Relaxed structures from a DFT study of the (114)[1-10] symmetric tilt grain boundary in θ-CuAl2

They can include metastable forms and reference structures, such as a clean host or a free molecule. Learned potentials proposed many of the starting structures, and made any amorphous part.

One form of the boundary (88 Al and 44 Cu atoms), relaxed in r2SCAN:
132
Lattice="8.4873 0 0 -4.2436 8.82 0 0 0 25.4042" pbc="T T T"
Al 2.408 6.625 0.021
Al -3.192 7.918 0.386
Cu -1.062 4.245 0.549
Cu 3.187 4.248 0.566
Al 5.321 0.588 0.798
Al 2.405 1.885 1.142
Al -0.292 1.884 1.172
Al 5.32 3.184 1.496
Cu -1.04 8.34 1.703
Cu 3.185 8.338 1.78
Al 1.049 4.669 1.896
Al -1.861 5.999 2.225
Al 3.95 5.998 2.309
Al 1.102 7.287 2.688
Cu 3.189 3.614 2.843
Cu -1.068 3.597 2.892
Al -3.177 8.784 3.066
Al 4.052 1.257 3.374
Al 6.747 1.241 3.548
Al 1.052 2.532 3.832
Cu -1.012 7.756 4.014
Al 5.311 4.133 4.173
Cu 3.197 7.645 4.183
Al -0.312 5.397 4.393
Al 2.348 5.226 4.538
Al -3.087 6.731 4.917
Cu 3.234 2.918 5.081
Cu -1.013 3.087 5.312
Al 1.098 8.307 5.375
Al 2.668 0.578 5.824
Al -0.218 0.504 5.882
Al 5.309 2.18 6.066
Cu -0.935 6.952 6.315
Cu 1.186 2.541 6.377
Al 3.187 6.59 6.626
Al -2.34 4.914 6.81
Al 0.546 4.988 6.869
Al 3.22 3.897 7.317
Cu -3.135 7.497 7.38
Cu 1.112 7.328 7.612
Al -0.965 2.321 7.776
Al 4.47 0.816 8.154
Al 1.809 0.987 8.299
Cu 5.319 3.235 8.509
Al 3.19 8.543 8.519
Cu 1.11 3.346 8.678
Al -1.07 6.942 8.86
Al 4.625 5.651 9.145
Al 1.93 5.667 9.318
Al -1.055 4.374 9.627
Cu -3.19 8.007 9.8
Cu 1.067 8.024 9.85
Al 3.223 2.877 10.004
Al 6.072 1.588 10.383
Al 0.26 1.589 10.467
Al 3.171 0.259 10.796
Cu 5.307 3.928 10.912
Cu 1.082 3.93 10.99
Al 3.198 7.594 11.197
Al -2.414 6.294 11.52
Al 0.283 6.295 11.55
Al 3.199 4.998 11.895
Cu -3.184 8.655 12.143
Cu 1.065 8.658 12.127
Al -1.07 3.508 12.307
Al 1.836 2.195 12.723
Al 4.53 2.215 12.671
Al 7.435 0.902 13.088
Cu 1.057 4.573 13.268
Cu 5.306 4.575 13.252
Al -1.077 8.232 13.5
Al 1.839 6.935 13.844
Al 4.535 6.937 13.874
Al -1.076 5.636 14.198
Cu 5.284 0.48 14.405
Cu 1.058 0.482 14.483
Al 3.194 4.151 14.598
Al 6.105 2.821 14.927
Al 0.294 2.822 15.011
Al 3.142 1.533 15.39
Cu 1.055 5.206 15.545
Cu 5.312 5.223 15.594
Al 7.421 0.036 15.768
Al 0.191 7.564 16.076
Al -2.503 7.579 16.25
Al 3.192 6.288 16.534
Cu 5.255 1.064 16.716
Cu 1.046 1.175 16.885
Al -1.068 4.687 16.875
Al 4.556 3.423 17.095
Al 1.895 3.594 17.24
Al 7.331 2.089 17.619
Cu 1.009 5.902 17.783
Cu 5.257 5.733 18.015
Al 3.146 0.514 18.078
Al 1.576 8.242 18.526
Al 4.462 8.316 18.584
Al -1.065 6.64 18.768
Cu 5.179 1.869 19.017
Cu 3.057 6.279 19.079
Al 1.057 2.23 19.328
Al 6.584 3.906 19.512
Al 3.698 3.832 19.571
Al 1.024 4.924 20.019
Cu 7.379 1.323 20.082
Cu 3.131 1.492 20.314
Al 5.209 6.499 20.478
Al -0.226 8.004 20.857
Al 2.434 7.833 21.002
Al 1.054 0.277 21.221
Cu -1.076 5.585 21.211
Cu 3.134 5.474 21.38
Al 5.314 1.878 21.562
Al -0.382 3.169 21.847
Al 2.313 3.153 22.02
Al 5.299 4.446 22.329
Cu 7.433 0.813 22.502
Cu 3.176 0.796 22.552
Al 1.02 5.943 22.706
Al -1.828 7.232 23.085
Al 3.983 7.231 23.169
Al 1.073 8.561 23.498
Cu -1.064 4.892 23.614
Cu 3.162 4.89 23.692
Al 1.045 1.226 23.899
Al 6.657 2.527 24.222
Al 3.961 2.525 24.252
Al 1.045 3.822 24.597
Cu 3.178 0.163 24.829
Cu 7.428 0.165 24.845
Al 5.313 5.312 25.009
Al -0.286 6.605 25.373

One form of the boundary (88 Al and 44 Cu atoms), relaxed in r2SCAN:
132
Lattice="8.4873 0 0 -4.2436 8.82 0 0 0 25.4779" pbc="T T T"
Cu 1.103 3.943 0.195
Cu 5.352 3.919 0.204
Al 7.463 0.299 0.409
Al 1.865 1.592 0.761
Al 4.577 1.574 0.791
Al -1.013 2.897 1.168
Cu -3.14 8.043 1.332
Cu 1.11 8.028 1.358
Al 3.235 4.338 1.542
Al -2.348 5.655 1.89
Al 0.34 5.672 1.93
Al 3.22 6.915 2.194
Cu 1.113 3.329 2.52
Cu 5.359 3.292 2.547
Al -1.001 8.417 2.695
Al 0.314 0.947 3.04
Al 6.096 0.921 3.104
Al 3.232 2.176 3.363
Cu -3.107 7.361 3.591
Cu 1.089 7.354 3.683
Al -1.004 3.819 3.89
Al 4.555 5.035 4.191
Al 1.777 5.04 4.368
Al -0.957 6.464 4.723
Cu 1.069 2.634 4.817
Al 3.226 7.726 4.751
Cu 5.4 2.657 4.909
Al 1.923 0.348 5.274
Al 4.769 0.286 5.511
Al 7.5 1.526 5.561
Al 3.197 2.986 5.902
Cu -3.151 6.871 5.963
Cu 1.156 6.714 6.3
Al -2.116 4.656 6.354
Al 3.456 5.553 6.65
Al 0.856 4.181 6.886
Cu -1.078 7.778 6.992
Cu 3.225 8.027 7.089
Al 5.323 2.37 7.52
Al 2.486 1.234 7.889
Al -0.163 1.303 8.057
Cu 3.146 3.652 8.239
Al 1.018 8.6 8.198
Cu -1.117 3.582 8.272
Al -3.208 7.301 8.461
Al -0.445 5.966 8.752
Al 2.254 6.009 9.011
Al 5.258 4.689 9.265
Cu -1.101 8.289 9.468
Cu 3.157 8.31 9.5
Al 1.032 3.227 9.638
Al 3.937 1.883 10.097
Al 6.598 1.897 10.099
Al 1.052 0.576 10.455
Cu 3.138 4.225 10.621
Cu -1.093 4.252 10.617
Al 1.019 7.894 10.865
Al -1.873 6.597 11.189
Al 3.932 6.595 11.201
Al 1.012 5.305 11.576
Cu 3.152 0.133 11.789
Cu 7.391 0.151 11.786
Al 5.27 3.831 11.982
Al -0.344 2.537 12.359
Al 2.365 2.513 12.353
Al 5.259 1.231 12.73
Cu -1.109 4.901 12.943
Cu 3.141 4.877 12.934
Al -3.219 8.521 13.148
Al -0.333 7.246 13.53
Al 2.379 7.228 13.5
Al 5.256 5.923 13.907
Cu 3.133 0.792 14.097
Cu 7.384 0.777 14.071
Al 1.009 4.482 14.281
Al 6.592 3.165 14.629
Al 3.904 3.148 14.669
Al 1.024 1.905 14.933
Cu -1.115 5.528 15.286
Cu 3.13 5.491 15.259
Al 5.245 0.403 15.434
Al -1.853 7.899 15.843
Al 3.929 7.873 15.779
Al 1.012 6.644 16.102
Cu 7.351 1.459 16.33
Cu 3.155 1.466 16.422
Al 5.248 5.001 16.629
Al -0.312 3.785 16.93
Al 2.467 3.78 17.107
Al 1.017 1.094 17.49
Al 5.201 2.356 17.462
Cu -1.157 6.163 17.648
Cu 3.175 6.186 17.556
Al 2.321 8.472 18.013
Al -3.256 7.294 18.3
Al -0.525 8.534 18.25
Al 1.046 5.834 18.641
Cu 7.395 1.949 18.702
Cu 3.088 2.106 19.039
Al 6.36 4.164 19.093
Al 0.787 3.267 19.388
Al 3.388 4.639 19.625
Cu 5.322 1.042 19.731
Cu 1.019 0.793 19.827
Al -1.079 6.45 20.259
Al 1.757 7.586 20.628
Al 4.407 7.517 20.796
Al 3.226 0.22 20.937
Cu 1.098 5.168 20.978
Cu 5.361 5.238 21.011
Al 7.451 1.519 21.2
Al 4.689 2.854 21.491
Al 1.99 2.811 21.75
Al -1.015 4.132 22.004
Cu 1.087 0.51 22.239
Cu 5.344 0.531 22.207
Al 3.212 5.593 22.377
Al -2.354 6.923 22.838
Al 0.306 6.937 22.836
Al 3.192 8.244 23.194
Cu 1.105 4.595 23.36
Cu 5.337 4.568 23.356
Al 3.224 0.926 23.604
Al 0.312 2.225 23.94
Al 6.117 2.223 23.928
Al 3.232 3.515 24.315
Cu -3.148 8.669 24.525
Cu 1.092 8.687 24.528
Al -1.026 4.989 24.721
Al 1.879 6.307 25.092
Al 4.587 6.283 25.098
Al -1.015 7.589 25.469

One form of the boundary (88 Al and 44 Cu atoms), relaxed in r2SCAN:
132
Lattice="8.4873 0 0 -4.2436 8.82 0 0 0 25.47" pbc="T T T"
Al -1.071 7.885 0.255
Cu 1.04 4.213 0.457
Cu 5.287 4.21 0.479
Al 7.395 0.562 0.676
Al 1.831 1.858 1.006
Al 4.517 1.857 1.047
Al -1.098 3.163 1.423
Cu -3.212 8.317 1.583
Cu 1.039 8.289 1.648
Al 3.175 4.64 1.803
Al -2.378 5.98 2.124
Al 0.289 5.965 2.206
Al 3.13 7.295 2.598
Cu 1.04 3.578 2.742
Cu 5.296 3.577 2.856
Al -1.065 8.718 2.937
Al 0.201 1.24 3.236
Al 5.991 1.171 3.326
Al 3.109 2.437 3.666
Cu -3.245 7.772 3.915
Al -0.998 4.093 4.128
Cu 1.069 7.629 4.096
Al 4.484 5.47 4.256
Al 1.857 5.183 4.445
Al -1.161 6.712 4.812
Cu 1.019 2.838 4.999
Al 5.242 3.045 5.226
Al 3.138 8.613 5.315
Al 1.616 0.536 5.741
Al 4.462 0.394 5.842
Cu -1.083 2.494 6.198
Cu -3.31 6.93 6.202
Cu 3.111 2.496 6.28
Al 1.058 6.534 6.549
Al 3.657 5.01 6.75
Al -1.842 4.956 6.798
Al 1.016 3.804 7.239
Cu -1.118 7.484 7.304
Cu 3.138 7.38 7.468
Al 5.296 2.221 7.79
Al -0.309 0.907 7.966
Al 2.379 0.996 8.24
Cu -1.067 3.307 8.54
Al 1.053 8.467 8.453
Cu 3.173 3.346 8.571
Al -3.185 6.97 8.763
Al -0.326 5.686 9.112
Al 2.367 5.685 9.203
Al 5.307 4.407 9.558
Cu -1.061 8.021 9.723
Cu 3.199 8.055 9.738
Al 1.049 2.896 9.948
Al 6.684 1.603 10.324
Al 3.992 1.605 10.373
Al 1.074 0.278 10.698
Cu 3.181 3.949 10.905
Cu -1.047 3.957 10.881
Al 1.062 7.616 11.108
Al 3.97 6.32 11.448
Al -1.819 6.32 11.466
Al 1.067 5.027 11.823
Cu 3.197 8.679 12.031
Cu -1.047 8.685 12.054
Al 5.327 3.542 12.248
Al -0.274 2.242 12.617
Al 2.42 2.229 12.636
Al 5.315 0.935 12.99
Cu -1.044 4.61 13.214
Cu 3.204 4.607 13.192
Al -3.151 8.258 13.411
Al 2.413 6.962 13.741
Al -0.273 6.963 13.782
Al 5.341 5.657 14.158
Cu 7.456 0.503 14.318
Cu 3.205 0.531 14.383
Al 1.069 4.18 14.538
Al 6.622 2.84 14.859
Al 3.955 2.855 14.941
Al 1.114 1.525 15.333
Cu 3.204 5.243 15.477
Cu -1.052 5.243 15.591
Al 5.309 0.103 15.672
Al 4.042 7.58 15.971
Al -1.747 7.649 16.061
Al 1.135 6.383 16.401
Cu 7.488 1.048 16.65
Cu 3.175 1.191 16.831
Al 5.241 4.727 16.863
Al -0.24 3.35 16.991
Al 2.387 3.637 17.18
Al 5.405 2.108 17.547
Cu 3.224 5.982 17.734
Al -0.998 5.775 17.961
Al 1.106 0.207 18.05
Al 2.627 8.284 18.476
Al -0.218 8.426 18.577
Cu 7.553 1.89 18.937
Cu 5.327 6.326 18.933
Cu 1.132 6.324 19.015
Al 3.186 2.286 19.284
Al 0.586 3.81 19.485
Al 6.086 3.864 19.533
Cu 5.362 1.336 20.039
Al 3.228 5.016 19.974
Cu 1.106 1.44 20.203
Al -1.052 6.599 20.525
Al 4.552 7.914 20.701
Al 1.865 7.824 20.975
Al 3.191 0.353 21.188
Cu 1.071 5.474 21.306
Cu 5.311 5.513 21.275
Al 7.429 1.85 21.498
Al 4.57 3.134 21.847
Al 1.877 3.135 21.938
Al -1.063 4.414 22.293
Cu 1.044 0.765 22.473
Cu 5.304 0.799 22.458
Al 3.194 5.924 22.683
Al -2.44 7.217 23.059
Al 0.252 7.215 23.108
Al 3.17 8.542 23.433
Cu 1.063 4.871 23.64
Cu 5.29 4.863 23.616
Al 3.182 1.204 23.843
Al 0.273 2.501 24.183
Al 6.062 2.5 24.201
Al 3.177 3.793 24.558
Cu 1.046 0.141 24.766
Cu 5.291 0.135 24.789
Al -1.083 5.278 24.983
Al 1.824 6.591 25.371
Al 4.517 6.578 25.352

The cleaved cell (88 Al and 44 Cu atoms), relaxed in r2SCAN:
132
Lattice="8.4873 0 0 -4.2436 8.82 0 0 0 38.4042" pbc="T T F"
Al 3.214 6.185 7.026
Cu -1.032 8.267 7.004
Al -2.358 5.104 7.261
Al 0.268 5.092 7.256
Al 3.203 3.651 7.592
Cu 1.137 7.356 7.64
Cu -3.208 7.369 7.656
Al -1.04 2.263 8.046
Al 4.78 0.949 8.119
Al 1.677 0.942 8.174
Al 3.208 8.487 8.563
Cu 1.079 3.257 8.764
Cu 5.325 3.264 8.763
Al -1.045 6.929 9.072
Al 1.851 5.636 9.446
Al 4.545 5.64 9.457
Al -1.046 4.35 9.81
Cu -3.183 8.002 10.007
Cu 1.091 8.012 9.974
Al 3.201 2.806 10.189
Al 0.301 1.559 10.564
Al 6.083 1.565 10.551
Al 3.19 0.256 10.898
Cu 1.088 3.899 11.135
Cu 5.307 3.912 11.136
Al 3.195 7.606 11.351
Al -2.403 6.291 11.718
Al 0.317 6.287 11.687
Al 3.195 4.981 12.077
Cu -3.175 8.669 12.306
Cu 1.068 8.662 12.268
Al -1.052 3.495 12.492
Al 4.542 2.199 12.841
Al 1.83 2.193 12.87
Al 7.439 0.879 13.252
Cu 1.064 4.567 13.422
Cu 5.314 4.574 13.441
Al -1.063 8.255 13.628
Al 1.851 6.929 13.97
Al 4.546 6.935 14.028
Al -1.066 5.635 14.362
Cu 1.069 0.476 14.641
Cu 5.295 0.464 14.562
Al 3.197 4.134 14.776
Al 6.122 2.811 15.095
Al 0.31 2.824 15.171
Al 3.153 1.519 15.554
Cu 1.066 5.208 15.694
Cu 5.322 5.214 15.762
Al 7.43 0.015 15.931
Al 0.196 7.552 16.224
Al -2.498 7.569 16.408
Al 3.2 6.28 16.694
Cu 5.263 1.046 16.868
Cu 1.059 1.16 17.036
Al -1.053 4.655 17.032
Al 4.563 3.405 17.256
Al 1.901 3.592 17.406
Al 7.339 2.061 17.779
Cu 1.013 5.89 17.934
Al 3.155 0.477 18.243
Cu 5.267 5.712 18.166
Al 1.606 8.222 18.666
Al 4.47 8.293 18.74
Al -1.057 6.617 18.928
Cu 5.185 1.838 19.17
Cu 3.063 6.248 19.234
Al 1.064 2.207 19.476
Al 3.727 3.812 19.738
Al 6.592 3.883 19.664
Cu 7.389 1.302 20.238
Al 1.033 4.887 20.161
Cu 3.135 1.48 20.47
Al 5.218 6.471 20.625
Al -0.221 8.002 20.998
Al 2.442 7.815 21.148
Al 1.069 0.245 21.372
Cu -1.063 5.57 21.368
Cu 3.141 5.456 21.536
Al 5.321 1.87 21.71
Al -0.376 3.159 21.996
Al 2.318 3.142 22.18
Al 5.308 4.425 22.473
Cu 7.444 0.804 22.642
Cu 3.188 0.798 22.71
Al 1.031 5.929 22.85
Al -1.812 7.234 23.234
Al 4 7.221 23.309
Al 1.075 8.544 23.628
Cu -1.052 4.886 23.763
Cu 3.173 4.874 23.842
Al 1.056 1.225 24.042
Al 3.973 2.519 24.434
Al 6.668 2.525 24.376
Al 1.059 3.845 24.777
Cu 3.186 0.157 24.982
Cu 7.436 0.164 24.963
Al 5.318 5.289 25.152
Al -0.292 6.603 25.534
Al 2.421 6.609 25.564
Al -3.174 7.905 25.912
Cu -1.053 4.259 26.098
Cu 3.19 4.252 26.136
Al 5.317 0.571 26.327
Al -0.281 1.881 26.687
Al 2.439 1.877 26.718
Al 5.317 3.196 27.053
Cu -1.034 8.309 27.269
Cu 3.185 8.322 27.268
Al 1.068 4.666 27.506
Al -1.821 5.969 27.84
Al 3.961 5.975 27.853
Al 1.079 7.216 28.215
Cu -1.061 3.592 28.397
Cu 3.212 3.602 28.43
Al -3.168 8.76 28.595
Al 6.667 1.23 28.947
Al 3.973 1.226 28.958
Al 1.077 2.519 29.332
Cu -1.043 7.667 29.64
Cu 3.203 7.674 29.641
Al 5.33 4.077 29.842
Al -0.444 5.352 30.23
Al 2.658 5.359 30.285
Al -3.161 6.673 30.358
Cu -1.087 2.959 30.748
Cu 3.259 2.946 30.764
Al 1.081 8.061 30.812
Al -0.236 0.694 31.143
Al 2.389 0.682 31.148
Al 5.336 1.775 31.378
Cu 1.09 3.857 31.4

The cleaved cell (88 Al and 44 Cu atoms), relaxed in r2SCAN:
132
Lattice="8.4873 0 0 -4.2436 8.82 0 0 0 38.4042" pbc="T T F"
Al 1.181 8.639 6.76
Cu -0.998 3.428 6.897
Al 2.934 0.826 7.03
Al 8.018 0.505 7.103
Al 5.307 2.489 7.218
Cu -0.85 7.185 7.428
Cu 1.1 2.423 7.517
Al 3.293 6.251 7.936
Al 0.586 4.971 7.979
Al -2.392 5.148 7.995
Al 3.135 3.613 8.369
Cu -3.138 7.526 8.415
Cu 1.191 7.228 8.729
Al -1.015 2.193 9.101
Al 4.628 0.82 9.285
Al 1.884 0.947 9.457
Cu 5.315 3.266 9.694
Al 3.225 8.4 9.673
Cu 1.084 3.278 9.852
Al -1.051 6.949 9.959
Al 1.927 5.597 10.444
Al 4.638 5.641 10.351
Al -1.05 4.403 10.768
Cu -3.156 7.974 10.951
Cu 1.087 7.972 11
Al 3.224 2.861 11.169
Al 6.07 1.555 11.533
Al 0.29 1.551 11.612
Al 3.201 0.223 11.93
Cu 1.089 3.906 12.15
Cu 5.32 3.905 12.083
Al 3.222 7.58 12.354
Al -2.405 6.284 12.671
Al 0.311 6.276 12.686
Al 3.206 4.973 13.057
Cu 1.081 8.644 13.277
Cu -3.158 8.653 13.297
Al -1.055 3.512 13.459
Al 4.537 2.202 13.809
Al 1.852 2.192 13.878
Al 7.453 0.896 14.239
Cu 1.07 4.575 14.42
Cu 5.314 4.571 14.407
Al -1.065 8.232 14.658
Al 1.86 6.934 14.997
Al 4.552 6.941 15.023
Al -1.062 5.625 15.35
Cu 5.298 0.485 15.546
Cu 1.069 0.485 15.634
Al 3.2 4.16 15.762
Al 6.126 2.823 16.074
Al 0.311 2.83 16.159
Al 3.147 1.539 16.54
Cu 1.062 5.213 16.694
Cu 5.323 5.224 16.739
Al 7.434 0.041 16.918
Al 0.201 7.567 17.218
Al -2.498 7.586 17.393
Al 3.195 6.297 17.674
Cu 5.261 1.071 17.852
Cu 1.052 1.184 18.036
Al -1.057 4.677 18.029
Al 4.562 3.43 18.245
Al 1.896 3.608 18.404
Al 7.334 2.089 18.776
Cu 1.01 5.911 18.928
Cu 5.264 5.743 19.148
Al 3.149 0.513 19.225
Al 1.581 8.246 19.658
Al 4.468 8.325 19.732
Al -1.06 6.646 19.912
Cu 5.179 1.863 20.158
Cu 3.062 6.284 20.214
Al 1.06 2.237 20.491
Al 3.703 3.832 20.716
Al 6.576 3.911 20.656
Cu 7.379 1.337 21.238
Al 1.021 4.923 21.153
Cu 3.135 1.488 21.464
Al 5.212 6.504 21.608
Al -0.218 8.013 22.007
Al 2.445 7.845 22.13
Al 1.06 0.269 22.368
Cu -1.076 5.599 22.351
Cu 3.133 5.487 22.507
Al 5.311 1.893 22.703
Al -0.384 3.184 22.983
Al 2.311 3.16 23.141
Al 5.303 4.45 23.447
Cu 7.434 0.823 23.638
Cu 3.174 0.805 23.709
Al 1.015 5.959 23.836
Al -1.826 7.249 24.246
Al 3.986 7.245 24.308
Cu -1.07 4.902 24.749
Al 1.062 8.59 24.657
Cu 3.161 4.898 24.792
Al 1.048 1.217 25.058
Al 3.959 2.529 25.404
Al 6.665 2.535 25.363
Al 1.032 3.831 25.727
Cu 3.181 0.172 26.006
Cu 7.416 0.175 25.968
Al 5.306 5.324 26.137
Al -0.3 6.618 26.525
Al 2.38 6.628 26.532
Al -3.191 7.94 26.944
Cu 3.168 4.256 27.044
Cu -1.075 4.239 27.09
Al 5.306 0.567 27.378
Al -0.305 1.889 27.7
Al 2.391 1.887 27.709
Al 5.29 3.163 28.037
Cu -1.064 8.338 28.309
Cu 3.173 8.317 28.271
Al 1.036 4.758 28.427
Al -1.868 5.961 28.739
Al 3.929 5.964 28.764
Cu 3.157 3.627 29.32
Al 1.064 7.385 29.443
Cu -1.095 3.577 29.466
Al 1.03 0.037 29.722
Al 6.709 1.213 30.014
Al 3.864 1.223 30.116
Al 1.024 2.67 30.294
Cu 3.264 7.647 30.603
Cu -1.175 7.651 30.596
Al 5.276 3.726 30.753
Al -0.313 5.392 30.962
Al 2.405 5.363 31.059
Al 5.301 6.383 31.177
Cu 3.077 3.016 31.644
